Relaxed crystal structures

KTi3TaSi6As2 (Amm2), relaxed in r2SCAN:
{"group": "Amm2", "cell": {"a": 3.495, "b": 3.507, "c": 36.047}, "sites": [["K", "2b", 0.5, 0, 0.75], ["Ta", "2b", 0.5, 0, 0.6471], ["Ti", "2a", 0, 0, 0.0368], ["Ti", "2a", 0, 0, 0.4591], ["Ti", "2b", 0.5, 0, 0.8474], ["Si", "2b", 0.5, 0, 0.5196], ["Si", "2b", 0.5, 0, 0.9752], ["Si", "2b", 0.5, 0, 0.0922], ["Si", "2a", 0, 0, 0.5922], ["Si", "2a", 0, 0, 0.9027], ["Si", "2b", 0.5, 0, 0.4029], ["As", "2a", 0, 0, 0.1797], ["As", "2a", 0, 0, 0.3186]]}

RbTi3TaSi6As2 (Amm2), relaxed in r2SCAN:
{"group": "Amm2", "cell": {"a": 3.498, "b": 3.513, "c": 36.573}, "sites": [["Rb", "2b", 0.5, 0, 0.75], ["Ta", "2b", 0.5, 0, 0.6449], ["Ti", "2a", 0, 0, 0.0363], ["Ti", "2a", 0, 0, 0.4598], ["Ti", "2b", 0.5, 0, 0.8497], ["Si", "2b", 0.5, 0, 0.5193], ["Si", "2b", 0.5, 0, 0.9756], ["Si", "2b", 0.5, 0, 0.0908], ["Si", "2a", 0, 0, 0.5908], ["Si", "2a", 0, 0, 0.9044], ["Si", "2b", 0.5, 0, 0.4043], ["As", "2a", 0, 0, 0.1769], ["As", "2a", 0, 0, 0.3215]]}

KTi5TaSi10As2 (Imm2), relaxed in r2SCAN:
{"group": "Imm2", "cell": {"a": 3.504, "b": 3.529, "c": 49.516}, "sites": [["K", "2b", 0, 0.5, 0.7517], ["Ta", "2b", 0, 0.5, 0.6768], ["Ti", "2a", 0, 0, 0.0404], ["Ti", "2b", 0, 0.5, 0.0967], ["Ti", "2a", 0, 0, 0.46], ["Ti", "2b", 0, 0.5, 0.4036], ["Ti", "2b", 0, 0.5, 0.8224], ["Si", "2b", 0, 0.5, 0.0001], ["Si", "2b", 0, 0.5, 0.5], ["Si", "2a", 0, 0, 0.5527], ["Si", "2b", 0, 0.5, 0.5847], ["Si", "2a", 0, 0, 0.137], ["Si", "2a", 0, 0, 0.6371], ["Si", "2a", 0, 0, 0.9472], ["Si", "2b", 0, 0.5, 0.915], ["Si", "2a", 0, 0, 0.8626], ["Si", "2a", 0, 0, 0.3626], ["As", "2b", 0, 0.5, 0.2005], ["As", "2b", 0, 0.5, 0.3016]]}

RbZrTi4NbSi10As2 (Imm2), relaxed in r2SCAN:
{"group": "Imm2", "cell": {"a": 3.533, "b": 3.554, "c": 50.446}, "sites": [["Rb", "2b", 0, 0.5, 0.7485], ["Nb", "2b", 0, 0.5, 0.6729], ["Ti", "2a", 0, 0, 0.0396], ["Ti", "2b", 0, 0.5, 0.0943], ["Ti", "2a", 0, 0, 0.4609], ["Ti", "2b", 0, 0.5, 0.4058], ["Zr", "2b", 0, 0.5, 0.8225], ["Si", "2b", 0, 0.5, 0.0002], ["Si", "2b", 0, 0.5, 0.5], ["Si", "2a", 0, 0, 0.5515], ["Si", "2b", 0, 0.5, 0.5829], ["Si", "2a", 0, 0, 0.1337], ["Si", "2a", 0, 0, 0.6338], ["Si", "2a", 0, 0, 0.9486], ["Si", "2b", 0, 0.5, 0.917], ["Si", "2a", 0, 0, 0.8658], ["Si", "2a", 0, 0, 0.3659], ["As", "2b", 0, 0.5, 0.1954], ["As", "2b", 0, 0.5, 0.2998]]}

RbZrTi4NbSi10Sb2 (Imm2), relaxed in r2SCAN:
{"group": "Imm2", "cell": {"a": 3.549, "b": 3.581, "c": 52.38}, "sites": [["Rb", "2b", 0, 0.5, 0.7461], ["Nb", "2b", 0, 0.5, 0.6658], ["Ti", "2a", 0, 0, 0.0379], ["Ti", "2b", 0, 0.5, 0.0903], ["Ti", "2a", 0, 0, 0.4623], ["Ti", "2b", 0, 0.5, 0.4097], ["Zr", "2b", 0, 0.5, 0.8309], ["Si", "2b", 0, 0.5, 0.0002], ["Si", "2b", 0, 0.5, 0.4999], ["Si", "2a", 0, 0, 0.5495], ["Si", "2b", 0, 0.5, 0.5797], ["Si", "2a", 0, 0, 0.1286], ["Si", "2a", 0, 0, 0.6287], ["Si", "2a", 0, 0, 0.9506], ["Si", "2b", 0, 0.5, 0.9204], ["Si", "2a", 0, 0, 0.871], ["Si", "2a", 0, 0, 0.3711], ["Sb", "2b", 0, 0.5, 0.1929], ["Sb", "2b", 0, 0.5, 0.2984]]}

RbZr2Ti4Si10AsTe (Imm2), relaxed in r2SCAN:
{"group": "Imm2", "cell": {"a": 3.571, "b": 3.59, "c": 51.45}, "sites": [["Rb", "2b", 0, 0.5, 0.7557], ["Zr", "2b", 0, 0.5, 0.6716], ["Ti", "2a", 0, 0, 0.0386], ["Ti", "2b", 0, 0.5, 0.0918], ["Ti", "2a", 0, 0, 0.4617], ["Ti", "2b", 0, 0.5, 0.4082], ["Zr", "2b", 0, 0.5, 0.8269], ["Si", "2b", 0, 0.5, 0.0001], ["Si", "2b", 0, 0.5, 0.4999], ["Si", "2a", 0, 0, 0.55], ["Si", "2b", 0, 0.5, 0.5807], ["Si", "2a", 0, 0, 0.1308], ["Si", "2a", 0, 0, 0.6309], ["Si", "2a", 0, 0, 0.9498], ["Si", "2b", 0, 0.5, 0.9189], ["Si", "2a", 0, 0, 0.8691], ["Si", "2a", 0, 0, 0.3691], ["Te", "2b", 0, 0.5, 0.2015], ["As", "2b", 0, 0.5, 0.3047]]}

KTi3Si3As3 (Fmmm), relaxed in r2SCAN:
{"group": "Fmmm", "cell": {"a": 4.847, "b": 14.599, "c": 22.745}, "sites": [["K", "8h", 0, 0.3579, 0], ["Ti", "8i", 0, 0, 0.1592], ["Ti", "16m", 0, 0.3328, 0.16], ["As", "8i", 0, 0, 0.3809], ["As", "16m", 0, 0.3328, 0.3858], ["Si", "8f", 0.25, 0.25, 0.25], ["Si", "16k", 0.25, 0.0837, 0.25]]}

NaZrNbSi2As2 (Pmm2), no spin, relaxed in r2SCAN:
{"group": "Pmm2", "cell": {"a": 3.531, "b": 3.534, "c": 11.112}, "sites": [["Na", "1a", 0, 0, 0], ["Zr", "1b", 0, 0.5, 0.3093], ["Nb", "1c", 0.5, 0, 0.6887], ["Si", "1a", 0, 0, 0.5083], ["Si", "1d", 0.5, 0.5, 0.5084], ["As", "1b", 0, 0.5, 0.7877], ["As", "1c", 0.5, 0, 0.2104]]}

NaZrNbSi2As2 (I4mm), no spin, relaxed in r2SCAN:
{"group": "I4mm", "cell": {"a": 3.503, "c": 21.896}, "sites": [["Na", "2a", 0, 0, 0], ["Zr", "2a", 0, 0, 0.1531], ["As", "2a", 0, 0, 0.5993], ["Si", "4b", 0, 0.5, 0.2542], ["Nb", "2a", 0, 0, 0.8458], ["As", "2a", 0, 0, 0.3986]]}

NaZrTi4NbSi10As2 (Pmm2), relaxed in r2SCAN:
{"group": "Pmm2", "cell": {"a": 3.532, "b": 3.555, "c": 24.576}, "sites": [["Na", "1a", 0, 0, 0.4962], ["Nb", "1c", 0.5, 0, 0.3552], ["Zr", "1b", 0, 0.5, 0.6356], ["Ti", "1a", 0, 0, 0.0812], ["Ti", "1b", 0, 0.5, 0.1938], ["Ti", "1d", 0.5, 0.5, 0.9196], ["Ti", "1c", 0.5, 0, 0.8066], ["Si", "1b", 0, 0.5, 0.0004], ["Si", "1c", 0.5, 0, -0.0001], ["Si", "1d", 0.5, 0.5, 0.1059], ["Si", "1c", 0.5, 0, 0.1703], ["Si", "1a", 0, 0, 0.2746], ["Si", "1d", 0.5, 0.5, 0.2748], ["Si", "1a", 0, 0, 0.8943], ["Si", "1b", 0, 0.5, 0.8294], ["Si", "1a", 0, 0, 0.7245], ["Si", "1d", 0.5, 0.5, 0.7247], ["As", "1b", 0, 0.5, 0.3999], ["As", "1c", 0.5, 0, 0.5908]]}

NaZrTi4NbSi10As2 (Amm2), relaxed in PBEsol:
{"group": "Amm2", "cell": {"a": 3.513, "b": 3.536, "c": 48.435}, "sites": [["Na", "2a", 0, 0, 0.2501], ["Nb", "2b", 0.5, 0, 0.1786], ["Zr", "2a", 0, 0, 0.3173], ["Ti", "2a", 0, 0, 0.041], ["Ti", "2a", 0, 0, 0.5971], ["Ti", "2b", 0.5, 0, 0.4596], ["Ti", "2b", 0.5, 0, 0.9032], ["Si", "2a", 0, 0, 0.5003], ["Si", "2b", 0.5, 0, 0], ["Si", "2b", 0.5, 0, 0.5527], ["Si", "2b", 0.5, 0, 0.086], ["Si", "2a", 0, 0, 0.1379], ["Si", "2b", 0.5, 0, 0.638], ["Si", "2a", 0, 0, 0.9475], ["Si", "2a", 0, 0, 0.414], ["Si", "2a", 0, 0, 0.8618], ["Si", "2b", 0.5, 0, 0.3619], ["As", "2a", 0, 0, 0.7004], ["As", "2b", 0.5, 0, 0.7939]]}

RbZrTi4NbSi10As2 (Pmm2), relaxed in r2SCAN:
{"group": "Pmm2", "cell": {"a": 3.542, "b": 3.545, "c": 25.227}, "sites": [["Rb", "1c", 0.5, 0, 0.497], ["Nb", "1c", 0.5, 0, 0.3457], ["Zr", "1c", 0.5, 0, 0.6452], ["Ti", "1a", 0, 0, 0.0791], ["Ti", "1b", 0, 0.5, 0.1886], ["Ti", "1d", 0.5, 0.5, 0.9216], ["Ti", "1b", 0, 0.5, 0.8119], ["Si", "1b", 0, 0.5, 0.0002], ["Si", "1c", 0.5, 0, 0.0001], ["Si", "1d", 0.5, 0.5, 0.1031], ["Si", "1c", 0.5, 0, 0.1661], ["Si", "1a", 0, 0, 0.2675], ["Si", "1d", 0.5, 0.5, 0.2676], ["Si", "1a", 0, 0, 0.8971], ["Si", "1c", 0.5, 0, 0.8336], ["Si", "1a", 0, 0, 0.7318], ["Si", "1d", 0.5, 0.5, 0.7317], ["As", "1b", 0, 0.5, 0.3909], ["As", "1b", 0, 0.5, 0.5997]]}

RbZrTi4NbSi10As2 (Pmmn), relaxed in r2SCAN:
{"group": "Pmmn", "origin": 2, "cell": {"a": 3.542, "b": 3.562, "c": 51.336}, "sites": [["Rb", "2b", 0.25, 0.75, 0.5472], ["Nb", "2b", 0.25, 0.75, 0.0376], ["Zr", "2b", 0.25, 0.75, 0.618], ["Ti", "2b", 0.25, 0.75, 0.8847], ["Ti", "2a", 0.25, 0.25, 0.8309], ["Ti", "2a", 0.25, 0.25, 0.2464], ["Ti", "2b", 0.25, 0.75, 0.3004], ["Si", "2a", 0.25, 0.25, 0.0767], ["Si", "2a", 0.25, 0.25, 0.9231], ["Si", "2b", 0.25, 0.75, 0.1266], ["Si", "2a", 0.25, 0.25, 0.1574], ["Si", "2b", 0.25, 0.75, 0.2079], ["Si", "2b", 0.25, 0.75, 0.7922], ["Si", "2a", 0.25, 0.25, 0.7416], ["Si", "2b", 0.25, 0.75, 0.7105], ["Si", "2a", 0.25, 0.25, 0.3396], ["Si", "2a", 0.25, 0.25, 0.6604], ["As", "2b", 0.25, 0.75, 0.9826], ["As", "2b", 0.25, 0.75, 0.4049]]}
